Relaxed crystal structures

PbSO4 (Pnma), relaxed in HSE06:
{"group": "Pnma", "cell": {"a": 8.544, "b": 5.494, "c": 7.076}, "sites": [["Pb", "4c", 0.2042, 0.25, 0.1765], ["S", "4c", 0.0657, 0.25, 0.6781], ["O", "4c", 0.1923, 0.25, 0.5359], ["O", "4c", 0.4102, 0.25, 0.907], ["O", "8d", 0.0839, 0.0299, 0.7984]]}

SrSO4 (Pnma), relaxed in HSE06:
{"group": "Pnma", "cell": {"a": 8.376, "b": 5.415, "c": 6.905}, "sites": [["Sr", "4c", 0.1845, 0.25, 0.1572], ["S", "4c", 0.061, 0.25, 0.6829], ["O", "4c", 0.1912, 0.25, 0.5403], ["O", "4c", 0.4042, 0.25, 0.9087], ["O", "8d", 0.0767, 0.0282, 0.808]]}

CaO2 (Pnma), relaxed in HSE06:
{"group": "Pnma", "cell": {"a": 13.732, "b": 6.251, "c": 3.559}, "sites": [["Ca", "8d", 0.1245, -0.0001, 0.3199], ["O", "4c", 0.9893, 0.25, 0.408], ["O", "4c", 0.9016, 0.25, 0.1744], ["O", "4c", 0.2394, 0.25, -0.0115], ["O", "4c", 0.1427, 0.25, 0.8118]]}

AsO2 (Pnma), relaxed in HSE06:
{"group": "Pnma", "cell": {"a": 8.97, "b": 5.232, "c": 7.499}, "sites": [["As", "4c", 0.2556, 0.25, 0.3024], ["As", "4c", 0.083, 0.25, 0.6708], ["O", "4c", 0.2421, 0.25, 0.543], ["O", "4c", 0.4214, 0.25, 0.9264], ["O", "8d", 0.1046, -0.0044, 0.8119]]}

BaS2O3 (Pnma), relaxed in HSE06:
{"group": "Pnma", "cell": {"a": 10.035, "b": 5.647, "c": 7.315}, "sites": [["Ba", "4c", 0.1423, 0.25, 0.2129], ["S", "4c", 0.1003, 0.25, 0.7193], ["S", "4c", 0.9244, 0.25, 0.5944], ["O", "4c", 0.2068, 0.25, 0.5821], ["O", "8d", 0.109, 0.0365, 0.8359]]}

NaSrBO3 (Pnma), relaxed in HSE06:
{"group": "Pnma", "cell": {"a": 6.003, "b": 5.418, "c": 9.01}, "sites": [["Sr", "4c", 0.7367, 0.25, 0.4199], ["Na", "4c", 0.0815, 0.25, 0.7485], ["B", "4c", 0.2219, 0.25, 0.4167], ["O", "4c", 0.3522, 0.25, 0.5422], ["O", "8d", 0.1534, 0.0326, 0.3528]]}

SiTeO4 (Pnma), relaxed in HSE06:
{"group": "Pnma", "cell": {"a": 9.734, "b": 6.616, "c": 5.733}, "sites": [["Te", "4c", 0.8312, 0.25, 0.9071], ["Si", "4c", 0.1186, 0.25, 0.1662], ["O", "4c", 0.9495, 0.25, 0.1714], ["O", "4c", 0.159, 0.25, 0.4447], ["O", "8d", 0.1753, 0.0533, 0.0333]]}

SnSO4 (Pnma), relaxed in HSE06:
{"group": "Pnma", "cell": {"a": 9.851, "b": 7.142, "c": 5.327}, "sites": [["Sn", "4c", 0.8489, 0.25, 0.8247], ["S", "4c", 0.117, 0.25, 0.1937], ["O", "4c", 0.9668, 0.25, 0.1953], ["O", "4c", 0.1603, 0.25, 0.4611], ["O", "8d", 0.1687, 0.0832, 0.0633]]}

SnSO4 (Pnma), relaxed in HSE06:
{"group": "Pnma", "cell": {"a": 8.172, "b": 7.136, "c": 7.107}, "sites": [["Sn", "4c", 0.7638, 0.25, 0.0891], ["S", "4c", 0.1854, 0.25, 0.9684], ["O", "4c", 0.0325, 0.25, 0.0827], ["O", "4c", 0.3209, 0.25, 0.1089], ["O", "8d", 0.1943, 0.0827, 0.8504]]}

SbAsO4 (Pnma), relaxed in HSE06:
{"group": "Pnma", "cell": {"a": 8.555, "b": 7.018, "c": 7.324}, "sites": [["Sb", "4c", 0.7971, 0.25, 0.1278], ["As", "4c", 0.1818, 0.25, 0.9548], ["O", "4c", 0.0296, 0.25, 0.1057], ["O", "4c", 0.3345, 0.25, 0.104], ["O", "8d", 0.1831, 0.0571, 0.8237]]}

SbAsO4 (Pnma), relaxed in HSE06:
{"group": "Pnma", "cell": {"a": 9.831, "b": 6.978, "c": 5.794}, "sites": [["Sb", "4c", 0.8361, 0.25, 0.8808], ["As", "4c", 0.1175, 0.25, 0.1775], ["O", "4c", 0.9445, 0.25, 0.1772], ["O", "4c", 0.1567, 0.25, 0.4633], ["O", "8d", 0.1757, 0.0568, 0.0399]]}

GeSO4 (Pnma), relaxed in HSE06:
{"group": "Pnma", "cell": {"a": 8.752, "b": 6.986, "c": 6.688}, "sites": [["Ge", "4c", 0.8166, 0.25, 0.0951], ["S", "4c", 0.1673, 0.25, 0.9887], ["O", "4c", 0.0392, 0.25, 0.1386], ["O", "4c", 0.3094, 0.25, 0.1141], ["O", "8d", 0.162, 0.0791, 0.8656]]}

SbAsO4 (Pnma), relaxed in r2SCAN:
{"group": "Pnma", "cell": {"a": 9.68, "b": 6.959, "c": 5.498}, "sites": [["Sb", "4c", 0.8396, 0.25, 0.8575], ["As", "4c", 0.1134, 0.25, 0.1927], ["O", "4c", 0.9374, 0.25, 0.1875], ["O", "4c", 0.151, 0.25, 0.496], ["O", "8d", 0.1749, 0.0568, 0.0467]]}
